Relaxed structures from a DFT study of Ge on Si's site next to interstitial Cl in Si (Fd-3m)

They can include metastable forms, forms that only their symmetry keeps from distorting, and reference structures, such as a clean host or a free molecule. Many lattices were held, and may come from another functional. Learned potentials proposed many of the starting structures, and made any amorphous part.

A supercell with the defect (1 Cl, 1 Ge and 215 Si atoms, charge +1), relaxed in r2SCAN:
217
Lattice="16.3327 0 0 0 0 16.3327 0 -16.3327 0" pbc="T T T"
Si 0.679 -15.651 0.686
Si 6.119 -15.654 0.688
Si 11.561 -15.649 0.696
Si 3.4 -12.933 0.679
Si 8.843 -12.928 0.686
Si 14.287 -12.923 0.698
Si 0.684 -10.226 0.67
Si 6.125 -10.211 0.678
Si 11.568 -10.204 0.685
Si 3.412 -7.5 0.661
Si 8.849 -7.487 0.678
Si 14.29 -7.484 0.682
Si 0.683 -4.769 0.677
Si 6.139 -4.773 0.661
Si 11.567 -4.765 0.681
Si 3.408 -2.044 0.68
Si 8.841 -2.046 0.691
Si 14.288 -2.042 0.686
Si 4.756 -14.292 2.044
Si 15.651 -14.292 2.048
Si 2.039 -11.579 2.042
Si 7.484 -11.569 2.043
Si 4.766 -8.853 2.037
Si 15.648 -8.883 2.01
Si 10.208 -8.845 2.042
Si 2.052 -6.146 2.013
Si 7.492 -6.127 2.037
Si 12.927 -6.124 2.039
Si 4.788 -3.41 2.016
Si 10.213 -3.402 2.044
Si 15.655 -3.407 2.037
Si 2.045 -0.683 2.038
Si 7.501 -0.677 2.031
Si 12.929 -0.68 2.045
Si 10.206 -14.286 2.05
Si 12.925 -11.565 2.051
Si 0.697 -7.549 3.339
Si 3.397 -15.656 3.406
Si 8.851 -15.654 3.407
Si 14.289 -15.655 3.406
Si 0.678 -12.937 3.411
Si 6.123 -12.936 3.4
Si 11.569 -12.93 3.41
Si 3.409 -10.224 3.394
Si 8.848 -10.21 3.402
Si 14.29 -10.213 3.408
Si 6.135 -7.496 3.394
Si 11.571 -7.486 3.402
Si 3.434 -4.792 3.356
Si 8.857 -4.77 3.399
Si 14.292 -4.769 3.394
Si 0.69 -2.052 3.393
Si 6.165 -2.054 3.365
Si 11.574 -2.043 3.408
Si 2.048 -8.869 4.748
Si 15.644 -6.224 4.66
Si 2.078 -3.437 4.702
Si 4.828 -0.68 4.696
Si 2.028 -14.303 4.784
Si 7.487 -14.291 4.761
Si 12.932 -14.293 4.77
Si 4.764 -11.58 4.761
Si 10.208 -11.569 4.765
Si 15.648 -11.577 4.772
Si 7.491 -8.852 4.762
Si 12.928 -8.848 4.763
Si 4.779 -6.138 4.751
Si 10.216 -6.125 4.763
Si 7.504 -3.406 4.756
Si 12.94 -3.402 4.77
Si 10.215 -0.68 4.769
Si 15.654 -0.696 4.752
Si 0.748 -4.939 5.946
Si 3.529 -2.102 5.998
Si 0.645 -15.669 6.137
Si 6.13 -15.657 6.12
Si 11.578 -15.655 6.136
Si 3.399 -12.936 6.128
Si 8.846 -12.932 6.121
Si 14.286 -12.939 6.141
Si 0.682 -10.213 6.121
Si 6.132 -10.223 6.116
Si 11.568 -10.207 6.122
Si 3.429 -7.521 6.104
Si 8.858 -7.493 6.119
Si 14.294 -7.492 6.118
Si 6.155 -4.788 6.109
Si 11.575 -4.762 6.126
Si 14.325 -2.06 6.133
Si 8.854 -2.043 6.125
Si 15.721 -3.641 7.265
Ge 2.2 -0.704 7.363
Si 4.772 -14.289 7.483
Si 10.201 -14.288 7.486
Si 15.634 -14.292 7.534
Si 2.044 -11.567 7.485
Si 7.492 -11.569 7.484
Si 12.922 -11.56 7.49
Si 4.781 -8.867 7.479
Si 15.653 -8.852 7.48
Si 10.215 -8.842 7.485
Si 2.066 -6.174 7.457
Si 7.508 -6.135 7.481
Si 12.944 -6.115 7.485
Si 4.806 -3.425 7.464
Si 10.217 -3.4 7.488
Si 7.493 -0.68 7.482
Si 12.941 -0.665 7.52
Si 1.131 -2.537 8.426
Si 8.843 -15.648 8.849
Si 6.129 -12.927 8.846
Si 11.468 -12.835 8.839
Si 3.406 -10.21 8.846
Si 8.82 -10.172 8.842
Si 14.286 -10.203 8.847
Si 0.687 -7.499 8.837
Si 6.137 -7.495 8.833
Si 11.577 -7.479 8.844
Si 3.456 -4.821 8.814
Si 8.855 -4.763 8.846
Si 14.335 -4.761 8.834
Si 6.137 -2.048 8.839
Si 3.441 -15.651 8.87
Si 14.08 -15.428 8.922
Si 0.673 -12.911 8.852
Si 11.566 -2.027 8.856
Cl 15.736 -1.408 8.986
Si 2.047 -14.273 10.189
Si 7.484 -14.286 10.21
Si 4.768 -11.566 10.205
Si 15.643 -11.556 10.215
Si 10.148 -11.508 10.224
Si 2.044 -8.85 10.206
Si 7.48 -8.829 10.211
Si 12.927 -8.842 10.209
Si 4.792 -6.154 10.203
Si 10.223 -6.112 10.206
Si 15.657 -6.143 10.199
Si 7.491 -3.404 10.206
Si 12.962 -3.363 10.2
Si 4.793 -0.684 10.213
Si 10.2 -0.671 10.216
Si 12.757 -14.123 10.272
Si 2.132 -3.509 10.257
Si 15.217 -0.206 10.682
Si 6.135 -15.649 11.579
Si 11.513 -15.624 11.603
Si 3.408 -12.928 11.568
Si 8.822 -12.912 11.578
Si 14.264 -12.883 11.592
Si 0.679 -10.204 11.571
Si 6.12 -10.199 11.568
Si 11.555 -10.187 11.575
Si 3.398 -7.483 11.566
Si 8.852 -7.471 11.565
Si 14.29 -7.487 11.571
Si 0.653 -4.777 11.576
Si 6.125 -4.763 11.563
Si 11.595 -4.746 11.558
Si 3.417 -2.029 11.565
Si 8.845 -2.04 11.572
Si 0.728 -15.555 11.657
Si 14.161 -2.006 11.736
Si 4.763 -14.291 12.93
Si 2.039 -11.569 12.927
Si 7.469 -11.556 12.938
Si 4.759 -8.844 12.927
Si 10.2 -8.831 12.935
Si 15.651 -8.845 12.933
Si 2.036 -6.123 12.934
Si 7.485 -6.122 12.926
Si 12.934 -6.119 12.927
Si 4.766 -3.403 12.93
Si 10.211 -3.4 12.925
Si 15.651 -3.378 12.947
Si 2.04 -0.694 12.945
Si 7.489 -0.679 12.938
Si 10.167 -14.267 12.96
Si 15.621 -14.237 12.98
Si 12.911 -11.535 12.955
Si 12.816 -0.639 13.043
Si 3.405 -15.652 14.293
Si 8.824 -15.645 14.315
Si 14.27 -15.635 14.328
Si 0.677 -12.902 14.317
Si 6.115 -12.925 14.296
Si 11.557 -12.918 14.304
Si 3.401 -10.21 14.286
Si 8.843 -10.203 14.293
Si 14.284 -10.189 14.306
Si 0.678 -7.488 14.294
Si 6.127 -7.488 14.283
Si 11.567 -7.476 14.291
Si 3.402 -4.763 14.289
Si 8.85 -4.764 14.282
Si 14.288 -4.76 14.293
Si 0.678 -2.037 14.314
Si 6.126 -2.042 14.292
Si 11.504 -2.044 14.353
Si 2.04 -8.855 15.646
Si 4.769 -6.13 15.64
Si 10.206 -6.12 15.65
Si 7.495 -3.402 15.644
Si 2.037 -14.292 15.652
Si 7.468 -14.282 15.666
Si 12.914 -14.271 15.678
Si 4.757 -11.567 15.653
Si 10.2 -11.56 15.661
Si 15.639 -11.561 15.661
Si 7.484 -8.845 15.652
Si 12.922 -8.833 15.658
Si 15.651 -6.124 15.652
Si 2.047 -3.405 15.656
Si 12.925 -3.399 15.658
Si 4.766 -0.681 15.653
Si 10.175 -0.668 15.689
Si 15.645 -0.674 15.664
